Relaxed structures: Fm-3m Pt(100) on R-3m NaErS2(10-14)

4 cells of Pt(100) on 1 of NaErS2(10-14), with [001] along [1-210]; the film is strained by +1.1% and −0.5% in the plane and −0.3% along its normal. The learned potential PET-MAD placed the film on the substrate, for up to three pairs of terminations. DFT then relaxed up to 6 Å on each side of the interface, with the rest of the substrate held and the rest of the film rigid, and the same atoms of each slab alone.

The interface (Er7Na7Pt24S14), relaxed in r2SCAN+rVV10:
52
Lattice="3.914 0 0 0 7.9543 0 0 0 43.2" pbc="T T F"
S 1.96 6.401 7.017
Na 0.003 4.329 7.144
S 1.958 2.152 7.224
Er 0.001 0.222 7.311
Na 1.956 6.241 9.95
S 0 0.381 9.957
Er 1.957 2.307 9.957
S 3.913 4.182 10.05
S 1.957 2.354 12.725
Na 0 0.251 12.804
Er 0 4.228 12.804
S 1.957 6.102 12.883
S 0 4.28 15.514
Na 1.957 2.177 15.593
Er 1.957 6.154 15.593
S 0 0.073 15.672
S 1.957 6.206 18.303
Er 0 0.125 18.383
Na 0 4.103 18.383
S 1.957 1.999 18.462
S 0.002 0.16 21.072
Na 1.959 5.992 21.128
Er 1.959 2.036 21.198
S 0.002 3.891 21.279
Na 0.001 0.032 23.831
S 1.96 2.08 23.944
Er 0.002 4.073 24.018
S 1.96 5.904 23.958
Pt 1.978 1.437 26.231
Pt 1.98 5.411 26.246
Pt 0.022 3.403 26.622
Pt 0.022 7.396 26.58
Pt 0.021 1.425 28.4
Pt 1.978 3.448 28.418
Pt 0.021 5.432 28.4
Pt 1.979 7.432 28.383
Pt 0.022 3.443 30.33
Pt 0.022 7.416 30.328
Pt 1.978 1.453 30.355
Pt 1.978 5.441 30.353
Pt 0.022 1.454 32.272
Pt 1.979 3.443 32.272
Pt 0.022 5.431 32.272
Pt 1.979 7.42 32.272
Pt 1.98 1.453 34.225
Pt 0.023 3.441 34.225
Pt 1.98 5.43 34.225
Pt 0.023 7.418 34.225
Pt 0.023 1.453 36.13
Pt 1.98 3.441 36.13
Pt 0.023 5.43 36.13
Pt 1.98 7.419 36.13

The strained slab of Fm-3m Pt(100) alone (Pt24), relaxed in r2SCAN+rVV10:
24
Lattice="3.914 0 0 0 7.9543 0 0 0 23.04" pbc="T T F"
Pt 1.987 1.415 6.733
Pt 0.03 3.404 6.733
Pt 1.987 5.392 6.733
Pt 0.03 7.381 6.733
Pt 0.03 1.415 8.619
Pt 1.986 3.403 8.619
Pt 0.03 5.392 8.618
Pt 1.987 7.38 8.618
Pt 1.986 1.414 10.551
Pt 0.029 3.403 10.55
Pt 1.986 5.392 10.55
Pt 0.029 7.38 10.55
Pt 0.029 1.414 12.494
Pt 1.986 3.403 12.494
Pt 0.029 5.391 12.494
Pt 1.986 7.38 12.494
Pt 1.987 1.413 14.447
Pt 0.03 3.402 14.447
Pt 1.987 5.39 14.447
Pt 0.03 7.379 14.447
Pt 0.03 1.413 16.352
Pt 1.987 3.402 16.352
Pt 0.03 5.39 16.352
Pt 1.987 7.379 16.352
